Relaxed structures: P63/mmc C(0001) on R-3c IrF3(0001)

8 cells of C(0001) on 2 of IrF3(0001), with [11-20] along [1-210]; the film is strained by −0.5% and −0.5% in the plane and +0.3% along its normal. The learned potential PET-MAD placed the film on the substrate, for up to three pairs of terminations. DFT then relaxed up to 6 Å on each side of the interface, with the rest of the substrate held and the rest of the film rigid, and the same atoms of each slab alone.

The strained slab of P63/mmc C(0001) alone (C64), relaxed in r2SCAN+rVV10:
64
Lattice="4.8882 0 0 0 8.4665 0 0 0 24" pbc="T T F"
C 1.724 0.562 6.755
C 4.168 0.562 6.755
C 0.501 1.268 6.755
C 2.946 1.268 6.755
C 0.502 2.679 6.755
C 2.946 2.679 6.755
C 1.724 3.385 6.755
C 4.168 3.385 6.755
C 1.724 4.796 6.755
C 4.168 4.796 6.755
C 0.502 5.501 6.755
C 2.946 5.501 6.755
C 0.502 6.912 6.755
C 2.946 6.912 6.755
C 1.724 7.618 6.755
C 4.168 7.618 6.755
C 1.76 0.59 10.264
C 4.204 0.59 10.264
C 1.761 2.001 10.263
C 4.205 2.001 10.263
C 0.539 2.706 10.264
C 2.983 2.707 10.264
C 0.539 4.117 10.263
C 2.983 4.118 10.263
C 1.761 4.823 10.264
C 4.205 4.823 10.264
C 1.76 6.234 10.263
C 4.204 6.234 10.263
C 0.538 6.94 10.264
C 2.982 6.94 10.264
C 0.538 8.351 10.263
C 2.982 8.351 10.263
C 1.778 0.584 13.734
C 4.223 0.584 13.734
C 0.556 1.289 13.734
C 3 1.289 13.734
C 0.556 2.7 13.734
C 3.001 2.7 13.734
C 1.778 3.406 13.734
C 4.223 3.406 13.734
C 1.778 4.817 13.734
C 4.223 4.817 13.734
C 0.556 5.522 13.734
C 3 5.522 13.734
C 0.556 6.934 13.734
C 3.001 6.934 13.734
C 1.778 7.639 13.734
C 4.223 7.639 13.734
C 1.754 0.607 17.245
C 4.198 0.607 17.245
C 1.754 2.017 17.245
C 4.198 2.017 17.245
C 0.532 2.723 17.245
C 2.976 2.723 17.245
C 0.532 4.134 17.245
C 2.976 4.134 17.245
C 1.754 4.84 17.245
C 4.198 4.84 17.245
C 1.754 6.25 17.245
C 4.198 6.25 17.245
C 0.532 6.956 17.245
C 2.976 6.956 17.245
C 0.532 8.367 17.245
C 2.976 8.367 17.245

The interface (C64F48Ir16), relaxed in r2SCAN+rVV10:
128
Lattice="4.8882 0 0 0 8.4665 0 0 0 43.2" pbc="T T F"
F 3.887 3.085 6.665
F 3.041 5.854 6.743
Ir 4.754 4.928 6.903
F 1.517 3.816 7.029
F 0.719 6.734 7.084
F 3.094 8.405 7.081
F 0.977 1.347 7.267
Ir 0.244 2.783 8.212
Ir 2.38 7.048 8.188
F 4.108 1.48 9.342
F 4.062 7.103 9.316
F 1.608 5.569 9.393
F 4.16 4.165 9.517
F 1.685 8.415 9.477
F 1.693 2.677 9.556
Ir 4.886 0.01 10.548
Ir 2.465 4.212 10.593
F 0.789 1.455 11.722
F 3.309 2.822 11.722
F 0.789 4.19 11.722
F 3.234 5.688 11.722
F 0.865 7.056 11.722
F 3.234 8.423 11.722
Ir 2.444 1.411 12.856
Ir 0 5.644 12.856
F 1.579 0 13.989
F 4.099 1.367 13.989
F 1.655 2.866 13.989
F 4.023 4.233 13.989
F 1.655 5.601 13.989
F 4.099 7.099 13.989
Ir 0 2.822 15.123
Ir 2.444 7.056 15.123
F 3.234 0.044 16.257
F 0.865 1.411 16.257
F 3.234 2.778 16.257
F 0.789 4.277 16.257
F 3.309 5.644 16.257
F 0.789 7.012 16.257
Ir 0 0 17.39
Ir 2.444 4.233 17.39
F 4.095 1.442 18.543
F 1.599 2.79 18.503
F 4.096 4.192 18.524
F 1.664 5.699 18.509
F 4.014 7.083 18.546
F 1.652 8.432 18.529
Ir 0.011 5.654 19.643
Ir 2.442 1.402 19.692
F 0.872 4.2 20.699
F 0.845 7.11 20.733
F 0.792 1.379 20.824
F 3.232 2.849 20.824
F 3.267 5.623 20.784
F 3.286 0.038 20.896
Ir 0.002 2.842 21.942
Ir 2.447 7.039 21.976
F 1.669 2.824 23.037
F 4.072 4.276 23.011
F 1.605 5.555 22.995
F 1.616 8.29 23.136
F 4.138 1.63 23.224
F 3.924 6.962 23.168
Ir 2.408 4.224 24.329
C 1.261 0.7 25.908
C 3.709 0.703 25.905
C 0.041 1.409 25.934
C 2.485 1.383 25.921
C 0.04 7.06 25.932
C 2.488 7.074 25.924
C 1.266 7.759 25.909
C 3.706 7.762 25.904
C 0.034 2.802 26.02
C 2.488 2.805 26.01
C 0.037 5.666 26.011
C 2.487 5.652 26.007
C 1.249 3.519 26.055
C 3.717 3.515 26.071
C 1.246 4.941 26.052
C 3.721 4.949 26.064
C 1.587 0.606 29.327
C 4.032 0.606 29.328
C 1.588 2.017 29.334
C 4.032 2.016 29.335
C 0.365 2.722 29.34
C 2.81 2.723 29.338
C 0.365 4.133 29.344
C 2.809 4.134 29.343
C 1.587 4.84 29.341
C 4.032 4.839 29.342
C 4.031 6.25 29.334
C 1.587 6.25 29.333
C 0.365 6.956 29.33
C 2.809 6.957 29.329
C 0.366 8.366 29.326
C 2.809 8.367 29.326
C 1.676 0.532 32.715
C 4.12 0.532 32.715
C 0.454 1.238 32.715
C 2.898 1.238 32.715
C 0.454 2.649 32.715
C 2.898 2.649 32.715
C 1.676 3.354 32.715
C 4.12 3.354 32.715
C 1.676 4.765 32.715
C 4.12 4.765 32.715
C 0.454 5.471 32.715
C 2.898 5.471 32.715
C 0.454 6.882 32.715
C 2.898 6.882 32.715
C 1.676 7.588 32.715
C 4.12 7.588 32.715
C 1.652 0.555 36.226
C 4.096 0.555 36.226
C 1.651 1.966 36.226
C 4.096 1.966 36.226
C 0.429 2.672 36.226
C 2.874 2.672 36.226
C 0.429 4.082 36.226
C 2.874 4.082 36.226
C 1.652 4.788 36.226
C 4.096 4.788 36.226
C 1.651 6.199 36.226
C 4.096 6.199 36.226
C 0.429 6.905 36.226
C 2.874 6.905 36.226
C 0.429 8.316 36.226
C 2.874 8.316 36.226
